Relaxed surfaces of YSiLi (P63/mmc)

Miller indices refer to the conventional cell with roughly a = 4.2 Å, c = 14.4 Å. A slab's termination, or an adsorbate's site, needn't be the most stable one. Unless it was free, the lattice is the bulk crystal's, which may come from another functional.

A (0001) slab (4 Li, 4 Si and 4 Y atoms), relaxed in PBEsol with the first 6 atoms held:
12
Lattice="4.3415 0 0 -2.1708 3.7599 0 0 0 27.7732" pbc="T T F"
Y 0 0 11.144
Si 0 2.507 12.939
Li 2.171 1.253 13.135
Y 0 0 14.638
Li 0 2.507 16.141
Si 2.171 1.253 16.337
Y 0 0 7.632
Si 0 2.507 9.159
Li 2.171 1.253 9.299
Y 0 0 17.984
Si 2.171 1.253 19.11
Li 0 2.507 19.938

A (0001) slab (8 Li, 8 Si and 8 Y atoms), relaxed in PBEsol:
24
Lattice="4.3415 0 0 0 7.5198 0 0 0 29.2759" pbc="T T F"
Y 0 7.153 7.9
Li 0 2.748 8.639
Si 2.171 1.096 9.105
Si 0 5.105 9.75
Li 2.171 6.244 9.93
Y 2.171 3.553 10.942
Y 0 0.226 11.146
Li 0 5.068 12.5
Si 2.171 6.296 12.828
Li 2.171 1.258 12.89
Si 0 2.569 12.876
Y 2.171 3.806 14.57
Y 0 0.046 14.706
Si 0 2.536 16.448
Li 0 5.018 16.386
Si 2.171 6.329 16.4
Li 2.171 1.308 16.776
Y 2.171 3.986 18.13
Y 0 7.312 18.334
Li 0 2.484 19.346
Si 2.171 1.345 19.526
Si 0 4.856 20.171
Li 2.171 6.507 20.637
Y 2.171 3.393 21.376

A (10-14) slab (20 Li, 20 Si and 20 Y atoms), relaxed in PBEsol:
60
Lattice="4.3415 0 0 0 20.5308 0 0 0 26.7488" pbc="T T F"
Li 2.171 4.849 7.302
Li 0 9.917 7.494
Y 2.171 1.827 8.023
Si 0 20.486 8.002
Y 0 17.547 8.111
Si 2.171 15.746 8.4
Si 0 4.056 8.473
Y 2.171 12.062 8.537
Y 0 6.956 8.562
Si 2.171 9.08 8.633
Li 0 14.447 8.591
Li 2.171 19.59 8.802
Li 0 2.006 9.971
Si 2.171 17.543 10.267
Si 0 12.485 10.356
Y 2.171 4.377 10.644
Li 2.171 7.638 10.672
Y 0 9.577 10.762
Y 0 19.681 10.786
Si 2.171 1.303 11.044
Y 2.171 14.528 10.982
Li 0 16.696 11.202
Si 0 6.599 11.358
Li 2.171 11.597 11.404
Li 2.171 20.029 12.776
Si 2.171 9.731 12.965
Si 0 14.92 13.042
Y 0 1.727 13.172
Li 0 4.852 13.156
Y 2.171 6.76 13.374
Y 2.171 17.025 13.374
Li 0 8.667 13.593
Y 0 11.792 13.577
Si 0 19.13 13.706
Si 2.171 3.788 13.784
Li 2.171 14.021 13.973
Li 2.171 1.922 15.345
Si 0 6.92 15.391
Li 0 17.354 15.547
Si 2.171 12.216 15.704
Y 2.171 19.522 15.767
Y 0 3.943 15.987
Y 0 14.369 15.963
Li 2.171 5.881 16.077
Y 2.171 9.142 16.104
Si 0 1.034 16.393
Si 2.171 16.507 16.482
Li 0 11.513 16.778
Li 2.171 14.46 17.947
Si 2.171 4.439 18.115
Y 2.171 1.457 18.212
Y 0 6.563 18.187
Li 0 19.603 18.158
Si 0 9.463 18.276
Si 2.171 18.304 18.349
Y 0 16.503 18.638
Y 2.171 11.693 18.726
Si 0 13.564 18.747
Li 0 3.603 19.255
Li 2.171 8.67 19.447

A (10-13) slab (32 Li, 32 Si and 32 Y atoms), relaxed in PBEsol with the first 34 atoms held:
96
Lattice="8.6831 0 0 2.1708 17.9599 0 0 0 27.0034" pbc="T T F"
Si 4.342 12.702 11.46
Si 8.683 12.702 11.46
Si 2.171 3.329 11.947
Si 6.512 3.329 11.947
Y 4.342 5.438 12.039
Y 8.683 5.438 12.039
Si 2.171 7.547 12.13
Si 6.512 7.547 12.13
Si 2.171 16.133 12.618
Si 6.512 16.133 12.618
Y 2.171 0.358 12.77
Y 6.512 0.358 12.77
Li 4.342 2.694 13.046
Li 8.683 2.694 13.046
Li 4.342 11.281 13.533
Li 8.683 11.281 13.533
Y 2.171 13.237 13.502
Y 6.512 13.237 13.502
Li 4.342 15.194 13.47
Li 8.683 15.194 13.47
Li 2.171 5.82 13.958
Li 6.512 5.82 13.958
Y 4.342 8.157 14.233
Y 8.683 8.157 14.233
Si 2.171 10.341 14.385
Si 6.512 10.341 14.385
Si 4.342 0.967 14.873
Si 8.683 0.967 14.873
Y 2.171 3.076 14.965
Y 6.512 3.076 14.965
Si 4.342 5.186 15.056
Si 8.683 5.186 15.056
Si 4.342 13.772 15.544
Si 8.683 13.772 15.544
Li 4.514 15.642 7.371
Li 8.51 15.648 7.375
Li 2.171 10.366 7.782
Li 6.513 10.451 7.802
Y 2.172 17.701 7.935
Si 2.171 14.874 8.424
Si 6.512 14.586 8.488
Y 4.288 12.717 8.659
Y 8.738 12.722 8.655
Li 6.512 17.429 8.777
Y 2.18 7.541 9.037
Y 6.503 7.547 9.01
Si 4.344 9.817 9.059
Si 8.682 9.828 9.064
Si 4.343 5.671 9.182
Si 8.682 5.689 9.197
Si 2.098 0.592 9.575
Si 6.585 0.59 9.573
Y 8.683 2.71 9.929
Li 2.187 4.799 9.937
Li 6.496 4.802 9.934
Y 4.342 2.543 9.957
Y 4.432 15.682 10.51
Y 8.593 15.681 10.512
Li 6.513 13.637 10.71
Li 2.171 13.787 10.702
Li 2.17 17.691 10.737
Li 4.347 8.128 10.949
Li 8.678 8.121 10.938
Y 6.514 10.502 11.144
Y 2.17 10.499 11.164
Y 6.513 15.975 15.839
Y 2.169 15.972 15.86
Li 2.166 0.387 16.054
Li 6.517 0.393 16.066
Li 6.513 8.783 16.266
Li 6.512 12.688 16.302
Li 2.17 12.838 16.293
Y 4.252 10.792 16.493
Y 8.773 10.793 16.492
Y 2.17 5.971 17.046
Li 4.325 3.715 17.066
Li 8.699 3.712 17.07
Y 6.513 5.804 17.074
Si 4.414 7.922 17.429
Si 8.61 7.925 17.431
Si 2.169 2.843 17.821
Si 6.514 2.825 17.806
Si 8.684 16.646 17.94
Si 4.339 16.657 17.944
Y 4.332 0.973 17.966
Y 8.692 0.967 17.994
Li 2.171 9.046 18.227
Y 4.395 13.757 18.345
Y 8.628 13.753 18.348
Si 2.171 11.888 18.515
Si 6.512 11.601 18.58
Y 6.511 8.773 19.068
Li 2.17 16.024 19.202
Li 6.512 16.109 19.221
Li 4.169 10.832 19.632
Li 8.857 10.826 19.628

A (11-28) slab (32 Li, 32 Si and 32 Y atoms), relaxed in PBEsol:
96
Lattice="7.5198 0 0 0 22.2915 0 0 0 25.2075" pbc="T T F"
Li 6.46 10.412 7.659
Li 1.06 21.558 7.659
Y 7.171 7.433 7.848
Y 0.349 18.579 7.848
Y 0.178 2.309 7.876
Si 6.375 4.829 7.853
Y 7.341 13.455 7.876
Si 1.145 15.975 7.853
Li 1.393 5.096 7.988
Li 6.127 16.242 7.988
Si 1.336 11.136 8.361
Si 6.184 22.282 8.361
Li 4.874 2.866 8.499
Li 2.646 14.011 8.499
Li 2.539 8.804 8.606
Li 4.98 19.949 8.606
Si 5.062 8.747 9.115
Si 2.458 19.893 9.115
Y 4.014 5.844 9.208
Y 3.506 16.99 9.208
Si 2.48 3.2 9.265
Si 5.039 14.346 9.265
Y 3.533 0.325 9.385
Y 3.987 11.471 9.385
Si 1.387 7.048 10.094
Si 6.133 18.194 10.094
Si 6.243 1.502 10.43
Si 1.277 12.648 10.43
Y 7.412 4.317 10.521
Y 0.108 15.463 10.521
Li 6.371 7.076 10.586
Y 7.495 9.843 10.567
Li 1.149 18.221 10.586
Y 0.024 20.989 10.567
Li 1.196 1.742 10.873
Li 6.324 12.887 10.873
Li 2.457 5.39 11.697
Li 5.063 16.535 11.697
Y 3.848 2.724 11.831
Y 3.717 8.287 11.761
Y 3.672 13.87 11.831
Y 3.802 19.433 11.761
Si 5.006 5.531 11.977
Li 2.481 11.101 11.986
Si 2.514 16.677 11.977
Li 5.039 22.247 11.986
Si 4.996 11.121 12.092
Si 2.524 22.267 12.092
Si 1.236 3.713 13.115
Si 6.284 14.859 13.115
Li 6.241 3.733 13.221
Si 1.246 9.304 13.23
Li 1.279 14.879 13.221
Si 6.274 20.449 13.23
Y 7.432 0.965 13.377
Y 7.477 6.548 13.446
Y 0.088 12.111 13.377
Y 0.042 17.694 13.446
Li 6.217 9.445 13.511
Li 1.303 20.591 13.511
Li 2.564 1.947 14.334
Li 4.955 13.093 14.334
Y 3.736 4.992 14.64
Li 2.611 7.759 14.622
Y 3.784 16.137 14.64
Li 4.909 18.905 14.622
Y 3.652 10.517 14.686
Y 3.868 21.663 14.686
Si 5.037 2.187 14.777
Si 2.483 13.333 14.777
Si 5.147 7.787 15.113
Si 2.373 18.932 15.113
Y 0.227 3.364 15.823
Y 7.293 14.509 15.823
Si 1.28 0.489 15.943
Si 6.24 11.635 15.943
Y 0.254 8.991 16
Y 7.266 20.136 16
Si 1.302 6.087 16.092
Si 6.218 17.233 16.092
Li 6.299 6.031 16.602
Li 1.22 17.177 16.602
Li 6.406 0.823 16.708
Li 1.114 11.969 16.708
Si 5.096 3.699 16.846
Si 2.424 14.844 16.846
Li 5.152 9.739 17.219
Li 2.367 20.884 17.219
Y 3.582 1.38 17.331
Y 3.938 12.526 17.331
Y 3.411 7.402 17.359
Si 2.615 10.006 17.355
Y 4.109 18.547 17.359
Si 4.905 21.152 17.355
Li 2.7 4.423 17.549
Li 4.82 15.569 17.549
